Relaxed structures: R-3c InBO3(10-11) on R-3c Al2O3(01-12)

2 cells of InBO3(10-11) on 2 of Al2O3(01-12), with [1-210] along [2-1-10]; the film is strained by −1.9% and −4.1% in the plane and +2.4% along its normal. The learned potential PET-MAD placed the film on the substrate, for up to three pairs of terminations. DFT then relaxed up to 6 Å on each side of the interface, with the rest of the substrate held and the rest of the film rigid, and the same atoms of each slab alone.

The interface (40 Al, 18 B, 18 In and 114 O atoms), relaxed in r2SCAN+rVV10:
190
Lattice="4.7491 0 0 0 10.229 0 0 0 50.4" pbc="T T F"
O 3.141 1.017 7.112
O 3.983 3.575 7.113
O 3.141 6.132 7.112
O 3.983 8.689 7.113
Al 4.614 0.123 7.52
Al 2.51 2.68 7.521
Al 4.614 5.237 7.52
Al 2.51 7.795 7.521
O 0.93 1.597 8.026
O 1.445 4.154 8.026
O 0.93 6.712 8.026
O 1.445 9.268 8.026
Al 2.357 0.474 8.801
Al 0.019 3.032 8.802
Al 2.357 5.589 8.801
Al 0.019 8.146 8.802
O 3.11 2.291 9.251
O 4.014 4.849 9.252
O 3.11 7.406 9.251
O 4.014 9.964 9.252
O 1.638 0.562 10.527
O 0.736 3.118 10.528
O 1.638 5.676 10.527
O 0.736 8.232 10.528
Al 2.376 2.348 10.913
Al 4.748 4.905 10.914
Al 2.376 7.463 10.913
Al 4.748 10.02 10.914
O 3.829 1.233 11.621
O 3.295 3.791 11.621
O 3.829 6.348 11.621
O 3.295 8.905 11.621
Al 2.375 0.119 12.329
Al 0 2.676 12.329
Al 2.375 5.233 12.329
Al 0 7.79 12.329
O 1.647 1.909 12.684
O 0.727 4.466 12.684
O 1.647 7.023 12.684
O 0.727 9.58 12.684
O 3.102 0.206 14.03
O 4.022 2.763 14.03
O 3.102 5.32 14.03
O 4.022 7.878 14.03
Al 2.375 1.996 14.385
Al 0 4.553 14.385
Al 2.375 7.11 14.385
Al 0 9.668 14.385
O 0.92 0.881 15.093
O 1.454 3.438 15.093
O 0.92 5.995 15.093
O 1.454 8.553 15.093
Al 0 2.323 15.801
Al 2.375 4.881 15.801
Al 0 7.438 15.801
Al 2.375 9.995 15.801
O 3.102 1.556 16.156
O 4.022 4.114 16.156
O 3.102 6.671 16.156
O 4.022 9.228 16.156
O 0.727 2.411 17.502
O 1.647 4.968 17.502
O 0.727 7.525 17.502
O 1.647 10.082 17.502
Al 2.375 1.643 17.857
Al 0 4.201 17.857
Al 2.375 6.758 17.857
Al 0 9.315 17.857
O 3.828 5.643 18.549
O 3.832 0.527 18.556
O 3.3 3.084 18.559
O 3.29 8.201 18.552
Al 0.007 1.965 19.285
Al 2.38 4.522 19.267
Al 4.746 7.08 19.255
Al 2.369 9.65 19.261
O 1.635 6.314 19.644
O 0.722 8.878 19.64
O 1.654 1.202 19.66
O 0.741 3.757 19.654
O 3.118 4.609 20.937
O 4 7.154 20.924
O 3.066 9.696 20.941
O 4.057 2.017 20.965
Al 4.719 8.995 21.318
Al 2.418 1.275 21.389
Al 0.028 3.82 21.37
Al 2.365 6.377 21.356
O 0.958 5.273 22.136
O 1.416 7.799 22.091
O 0.922 0.156 22.159
O 1.511 2.716 22.164
Al 4.656 6.729 22.617
Al 2.526 4.204 22.709
Al 2.338 9.265 22.715
Al 4.728 1.722 22.845
O 4.042 3.385 23.023
O 3.989 8.453 23.005
O 3.207 0.695 23.089
O 3.161 5.905 23.105
O 2.012 9.089 24.588
O 0.319 1.511 24.734
In 4.203 9.715 24.69
O 2.948 2.656 25.332
O 0.271 7.884 25.492
B 4.219 2.349 25.574
B 1.617 8.182 25.556
O 1.018 5.278 26.446
O 3.431 0.105 26.549
In 1.812 1.49 26.575
O 2.404 7.749 26.591
In 4.091 6.427 26.674
O 0.085 2.615 26.778
O 0.784 10.022 27.529
B 1.665 4.944 27.568
O 3.049 4.893 27.577
B 4.166 10.04 27.658
O 2.454 2.111 28.538
O 0.058 7.279 28.532
In 4.126 3.401 28.642
In 1.787 8.499 28.633
O 1.06 4.648 28.789
O 3.526 9.71 28.819
O 0.402 1.814 29.674
B 1.768 1.825 29.69
O 2.781 6.94 29.67
B 4.151 6.958 29.695
O 3.463 4.121 30.584
O 1.089 9.236 30.584
In 4.139 0.271 30.718
In 1.765 5.386 30.718
O 2.438 1.534 30.852
O 0.063 6.648 30.852
O 0.749 3.844 31.753
B 4.128 3.844 31.753
B 1.754 8.959 31.753
O 3.123 8.959 31.753
O 0.064 1.038 32.654
O 2.439 6.152 32.654
In 1.763 2.302 32.789
In 4.138 7.416 32.789
O 3.463 3.566 32.922
O 1.089 8.68 32.922
O 2.779 0.761 33.824
B 4.148 0.76 33.823
O 0.404 5.875 33.824
B 1.773 5.875 33.823
O 1.089 3.069 34.724
O 3.463 8.183 34.724
In 4.139 4.333 34.859
In 1.765 9.447 34.859
O 0.063 0.481 34.992
O 2.438 5.595 34.992
B 1.754 2.792 35.893
O 3.123 2.791 35.894
O 0.749 7.906 35.894
B 4.128 7.906 35.893
O 0.064 5.1 36.795
O 2.439 10.214 36.795
In 4.138 1.249 36.929
In 1.763 6.364 36.929
O 1.089 2.513 37.062
O 3.463 7.627 37.062
O 2.781 4.817 37.994
B 4.147 4.807 37.957
O 0.41 9.946 37.997
B 1.776 9.917 37.953
O 1.136 7.21 38.752
O 3.462 2.008 38.882
In 1.761 3.231 39.037
In 4.15 8.371 39.013
O 0.084 4.532 39.119
O 2.444 9.607 39.116
B 1.74 6.87 39.923
O 0.703 1.741 40.116
B 4.069 1.69 40.098
O 3.098 6.867 40.083
In 1.782 0.17 40.993
O 2.389 4.035 40.977
O 0.936 6.624 40.99
In 4.135 5.161 41.059
O 0.057 9.175 41.085
O 3.414 1.349 41.216
B 1.835 4.539 42.147
B 4.133 8.765 42.221
O 2.75 8.934 42.282
O 0.577 4.362 42.535
O 2.704 5.448 42.828
In 1.705 7.216 42.853
O 4.694 8.119 43.284

The strained slab of R-3c InBO3(10-11) alone (18 B, 18 In and 54 O atoms), relaxed in r2SCAN+rVV10:
90
Lattice="4.7491 0 0 0 10.229 0 0 0 32" pbc="T T F"
O 2.317 8.784 6.562
O 0.338 1.21 7.018
In 4.1 9.666 6.959
O 2.957 2.324 7.306
O 0.379 7.955 7.567
B 1.765 8.127 7.621
B 4.215 2.132 7.688
O 1.046 5.303 8.61
O 3.323 0.033 8.822
In 1.769 1.488 8.762
In 4.165 6.482 8.838
O 2.44 7.708 8.757
O 0.028 2.624 8.862
O 3.084 4.916 9.714
B 1.7 4.968 9.73
O 0.729 10.027 9.747
B 4.118 10.022 9.895
O 2.462 2.127 10.703
O 0.071 7.286 10.709
In 4.141 3.422 10.785
In 1.781 8.513 10.805
O 1.091 4.654 10.947
O 3.508 9.687 11.067
O 0.409 1.844 11.838
O 2.786 6.948 11.835
B 1.777 1.848 11.864
B 4.154 6.971 11.872
O 3.469 4.144 12.76
O 1.095 9.258 12.76
In 4.145 0.293 12.895
In 1.771 5.408 12.895
O 2.444 1.556 13.029
O 0.069 6.671 13.029
O 0.755 3.867 13.93
B 4.134 3.867 13.929
B 1.76 8.981 13.929
O 3.129 8.981 13.93
O 0.07 1.06 14.831
O 2.445 6.175 14.831
In 1.769 2.324 14.965
In 4.144 7.439 14.965
O 3.469 3.588 15.098
O 1.095 8.703 15.098
O 2.785 0.783 16
B 4.154 0.782 16
O 0.41 5.898 16
B 1.779 5.897 16
O 1.095 3.091 16.901
O 3.469 8.206 16.901
In 4.145 4.355 17.035
In 1.771 9.47 17.035
O 0.069 0.503 17.169
O 2.444 5.618 17.169
B 1.76 2.814 18.07
O 3.129 2.814 18.07
O 0.755 7.929 18.07
B 4.134 7.929 18.07
O 2.445 0.008 18.971
O 0.07 5.122 18.971
In 4.144 1.272 19.106
In 1.769 6.386 19.106
O 1.095 2.535 19.239
O 3.469 7.65 19.239
B 4.153 4.829 20.134
B 1.782 9.94 20.13
O 2.787 4.84 20.171
O 0.416 9.968 20.174
O 1.142 7.232 20.928
O 3.468 2.031 21.059
In 1.766 3.253 21.213
In 4.156 8.394 21.19
O 0.09 4.554 21.296
O 2.45 9.629 21.293
B 1.746 6.892 22.1
B 4.075 1.712 22.275
O 0.709 1.763 22.292
O 3.104 6.89 22.26
In 1.788 0.192 23.17
O 2.395 4.057 23.153
In 4.141 5.184 23.235
O 0.942 6.646 23.166
O 0.063 9.197 23.262
O 3.42 1.372 23.392
B 1.841 4.562 24.324
B 4.139 8.787 24.398
O 2.756 8.957 24.458
O 0.583 4.385 24.712
O 2.71 5.471 25.005
In 1.711 7.239 25.03
O 4.7 8.142 25.46
